Relaxed structures from a DFT study of the reaction C2H5* → H* + C2H4(g) (β-hydride elimination; the group's β H atom goes to the Si atom that bore the alkyl) at the two atoms of one dimer (Si-C2H5 and Si-H) on otherwise H-covered Si(001)-2×1

They can include metastable forms and reference structures, such as a clean host or a free molecule. Learned potentials proposed many of the starting structures, and made any amorphous part.

A slab (C2H52Si112), relaxed in r2SCAN+rVV10 with the first 64 atoms held:
166
Lattice="15.3748 0 0 0 15.3748 0 0 0 27.5" pbc="T T F"
H 1.922 0.789 6
H 5.766 0.789 6
H 9.609 0.789 6
H 13.453 0.789 6
H 1.922 3.055 6
H 5.766 3.055 6
H 9.609 3.055 6
H 13.453 3.055 6
H 1.922 4.633 6
H 5.766 4.633 6
H 9.609 4.633 6
H 13.453 4.633 6
H 1.922 6.899 6
H 5.766 6.899 6
H 9.609 6.899 6
H 13.453 6.899 6
H 1.922 8.476 6
H 5.766 8.476 6
H 9.609 8.476 6
H 13.453 8.476 6
H 1.922 10.742 6
H 5.766 10.742 6
H 9.609 10.742 6
H 13.453 10.742 6
H 1.922 12.32 6
H 5.766 12.32 6
H 9.609 12.32 6
H 13.453 12.32 6
H 1.922 14.586 6
H 5.766 14.586 6
H 9.609 14.586 6
H 13.453 14.586 6
Si 1.922 1.922 6.968
Si 5.766 1.922 6.968
Si 9.609 1.922 6.968
Si 13.453 1.922 6.968
Si 1.922 5.766 6.968
Si 5.766 5.766 6.968
Si 9.609 5.766 6.968
Si 13.453 5.766 6.968
Si 1.922 9.609 6.968
Si 5.766 9.609 6.968
Si 9.609 9.609 6.968
Si 13.453 9.609 6.968
Si 1.922 13.453 6.968
Si 5.766 13.453 6.968
Si 9.609 13.453 6.968
Si 13.453 13.453 6.968
Si 0 1.922 8.327
Si 3.844 1.922 8.327
Si 7.687 1.922 8.327
Si 11.531 1.922 8.327
Si 0 5.766 8.327
Si 3.844 5.766 8.327
Si 7.687 5.766 8.327
Si 11.531 5.766 8.327
Si 0 9.609 8.327
Si 3.844 9.609 8.327
Si 7.687 9.609 8.327
Si 11.531 9.609 8.327
Si 0 13.453 8.327
Si 3.844 13.453 8.327
Si 7.687 13.453 8.327
Si 11.531 13.453 8.327
Si 3.877 0 9.684
Si 7.654 0 9.684
Si 11.563 0 9.684
Si 15.342 0 9.684
Si 3.879 3.844 9.685
Si 7.653 3.844 9.685
Si 11.561 3.843 9.682
Si 15.344 3.843 9.682
Si 3.878 7.687 9.685
Si 7.654 7.687 9.685
Si 11.563 7.687 9.683
Si 15.343 7.687 9.683
Si 3.879 11.531 9.685
Si 7.653 11.531 9.685
Si 11.561 11.532 9.682
Si 15.344 11.532 9.682
Si 1.922 0 10.958
Si 9.608 0 10.959
Si 1.923 3.844 10.957
Si 9.607 3.845 10.959
Si 1.923 7.687 10.959
Si 9.609 7.687 10.959
Si 1.923 11.531 10.957
Si 9.607 11.529 10.959
Si 5.766 0 11.128
Si 13.453 0 11.125
Si 5.765 3.848 11.132
Si 13.453 3.838 11.117
Si 5.765 7.687 11.13
Si 13.453 7.687 11.121
Si 5.765 11.526 11.132
Si 13.453 11.537 11.117
Si 1.922 1.922 12.274
Si 9.608 1.923 12.274
Si 1.923 5.765 12.274
Si 9.608 5.767 12.276
Si 1.923 9.61 12.274
Si 9.608 9.608 12.276
Si 1.922 13.452 12.274
Si 9.608 13.452 12.274
Si 5.765 1.923 12.529
Si 13.452 1.922 12.525
Si 5.769 5.771 12.539
Si 13.453 5.757 12.512
Si 5.769 9.604 12.539
Si 13.453 9.617 12.512
Si 5.766 13.452 12.529
Si 13.452 13.453 12.525
Si 0.108 1.922 13.766
Si 3.734 1.923 13.769
Si 7.797 1.924 13.77
Si 11.422 1.922 13.766
Si 0.101 5.758 13.754
Si 3.731 5.77 13.777
Si 7.804 5.782 13.78
Si 11.432 5.76 13.755
Si 0.101 9.616 13.754
Si 3.731 9.605 13.777
Si 7.804 9.592 13.78
Si 11.432 9.615 13.755
Si 0.108 13.453 13.766
Si 3.734 13.452 13.769
Si 7.797 13.451 13.77
Si 11.422 13.453 13.766
Si 0.716 0 14.986
Si 3.124 0 14.988
Si 8.406 0 14.988
Si 10.814 0 14.986
Si 0.713 3.845 14.985
Si 3.122 3.844 14.989
Si 8.408 3.849 14.986
Si 10.817 3.846 14.984
Si 0.681 7.687 14.966
Si 3.079 7.687 14.987
Si 8.446 7.687 15.023
Si 10.847 7.687 14.965
Si 0.713 11.53 14.985
Si 3.122 11.531 14.989
Si 8.408 11.526 14.985
Si 10.817 11.528 14.984
H 0.18 0 16.379
H 3.658 0 16.382
H 7.873 0 16.382
H 11.35 0 16.38
H 0.174 3.847 16.378
H 3.654 3.843 16.385
H 7.879 3.842 16.384
H 11.353 3.848 16.378
H 5.886 6.806 16.422
H 0.146 7.687 16.36
H 3.54 7.688 16.404
H 11.388 7.688 16.359
H 5.885 8.567 16.419
H 0.174 11.527 16.377
H 3.654 11.533 16.385
H 7.879 11.532 16.383
H 11.354 11.527 16.378
C 7.833 7.688 16.812
C 6.312 7.687 16.909
H 8.258 6.811 17.313
H 8.257 8.565 17.312
H 5.968 7.689 17.946

A slab (H48Si112), relaxed in r2SCAN+rVV10 with the first 64 atoms held:
160
Lattice="15.3748 0 0 0 15.3748 0 0 0 27.5" pbc="T T F"
H 1.922 0.789 6
H 5.766 0.789 6
H 9.609 0.789 6
H 13.453 0.789 6
H 1.922 3.055 6
H 5.766 3.055 6
H 9.609 3.055 6
H 13.453 3.055 6
H 1.922 4.633 6
H 5.766 4.633 6
H 9.609 4.633 6
H 13.453 4.633 6
H 1.922 6.899 6
H 5.766 6.899 6
H 9.609 6.899 6
H 13.453 6.899 6
H 1.922 8.476 6
H 5.766 8.476 6
H 9.609 8.476 6
H 13.453 8.476 6
H 1.922 10.742 6
H 5.766 10.742 6
H 9.609 10.742 6
H 13.453 10.742 6
H 1.922 12.32 6
H 5.766 12.32 6
H 9.609 12.32 6
H 13.453 12.32 6
H 1.922 14.586 6
H 5.766 14.586 6
H 9.609 14.586 6
H 13.453 14.586 6
Si 1.922 1.922 6.968
Si 5.766 1.922 6.968
Si 9.609 1.922 6.968
Si 13.453 1.922 6.968
Si 1.922 5.766 6.968
Si 5.766 5.766 6.968
Si 9.609 5.766 6.968
Si 13.453 5.766 6.968
Si 1.922 9.609 6.968
Si 5.766 9.609 6.968
Si 9.609 9.609 6.968
Si 13.453 9.609 6.968
Si 1.922 13.453 6.968
Si 5.766 13.453 6.968
Si 9.609 13.453 6.968
Si 13.453 13.453 6.968
Si 0 1.922 8.327
Si 3.844 1.922 8.327
Si 7.687 1.922 8.327
Si 11.531 1.922 8.327
Si 0 5.766 8.327
Si 3.844 5.766 8.327
Si 7.687 5.766 8.327
Si 11.531 5.766 8.327
Si 0 9.609 8.327
Si 3.844 9.609 8.327
Si 7.687 9.609 8.327
Si 11.531 9.609 8.327
Si 0 13.453 8.327
Si 3.844 13.453 8.327
Si 7.687 13.453 8.327
Si 11.531 13.453 8.327
Si 3.877 0 9.684
Si 7.655 0 9.684
Si 11.564 0 9.684
Si 15.342 0 9.684
Si 3.877 3.844 9.684
Si 7.655 3.844 9.684
Si 11.564 3.844 9.684
Si 15.342 3.844 9.684
Si 3.877 7.687 9.684
Si 7.654 7.687 9.684
Si 11.564 7.687 9.684
Si 15.342 7.688 9.684
Si 3.877 11.531 9.684
Si 7.655 11.531 9.684
Si 11.564 11.531 9.684
Si 15.342 11.531 9.684
Si 1.922 0 10.958
Si 9.609 0 10.958
Si 1.922 3.844 10.958
Si 9.609 3.844 10.958
Si 1.922 7.687 10.958
Si 9.609 7.687 10.958
Si 1.922 11.531 10.958
Si 9.609 11.531 10.958
Si 5.766 0 11.126
Si 13.453 0 11.126
Si 5.766 3.844 11.126
Si 13.453 3.844 11.126
Si 5.766 7.687 11.126
Si 13.453 7.687 11.126
Si 5.766 11.531 11.126
Si 13.453 11.531 11.126
Si 1.922 1.922 12.274
Si 9.609 1.922 12.274
Si 1.922 5.765 12.273
Si 9.609 5.765 12.273
Si 1.922 9.609 12.274
Si 9.609 9.609 12.274
Si 1.922 13.453 12.274
Si 9.609 13.453 12.274
Si 5.766 1.922 12.527
Si 13.453 1.922 12.527
Si 5.766 5.765 12.527
Si 13.453 5.765 12.527
Si 5.765 9.609 12.528
Si 13.453 9.609 12.527
Si 5.765 13.453 12.527
Si 13.453 13.453 12.527
Si 0.109 1.922 13.767
Si 3.734 1.922 13.767
Si 7.797 1.922 13.768
Si 11.422 1.922 13.767
Si 0.109 5.765 13.767
Si 3.734 5.765 13.767
Si 7.797 5.766 13.767
Si 11.422 5.765 13.767
Si 0.109 9.609 13.767
Si 3.734 9.609 13.768
Si 7.797 9.609 13.768
Si 11.422 9.609 13.767
Si 0.109 13.453 13.767
Si 3.734 13.453 13.767
Si 7.797 13.453 13.767
Si 11.422 13.453 13.767
Si 0.718 0 14.987
Si 3.126 0 14.987
Si 8.405 0 14.987
Si 10.814 0 14.987
Si 0.717 3.844 14.986
Si 3.126 3.844 14.987
Si 8.406 3.844 14.987
Si 10.814 3.844 14.987
Si 0.717 7.687 14.986
Si 3.126 7.687 14.986
Si 8.406 7.687 14.987
Si 10.814 7.687 14.987
Si 0.717 11.531 14.987
Si 3.126 11.531 14.987
Si 8.405 11.531 14.987
Si 10.813 11.531 14.987
H 0.182 0 16.38
H 3.661 0 16.381
H 7.87 -0.001 16.381
H 11.349 0 16.381
H 0.182 3.844 16.38
H 3.661 3.844 16.38
H 7.871 3.844 16.381
H 11.349 3.844 16.38
H 0.182 7.687 16.38
H 3.66 7.687 16.38
H 7.871 7.685 16.381
H 11.349 7.687 16.38
H 0.182 11.531 16.381
H 3.661 11.532 16.381
H 7.87 11.532 16.381
H 11.349 11.531 16.38
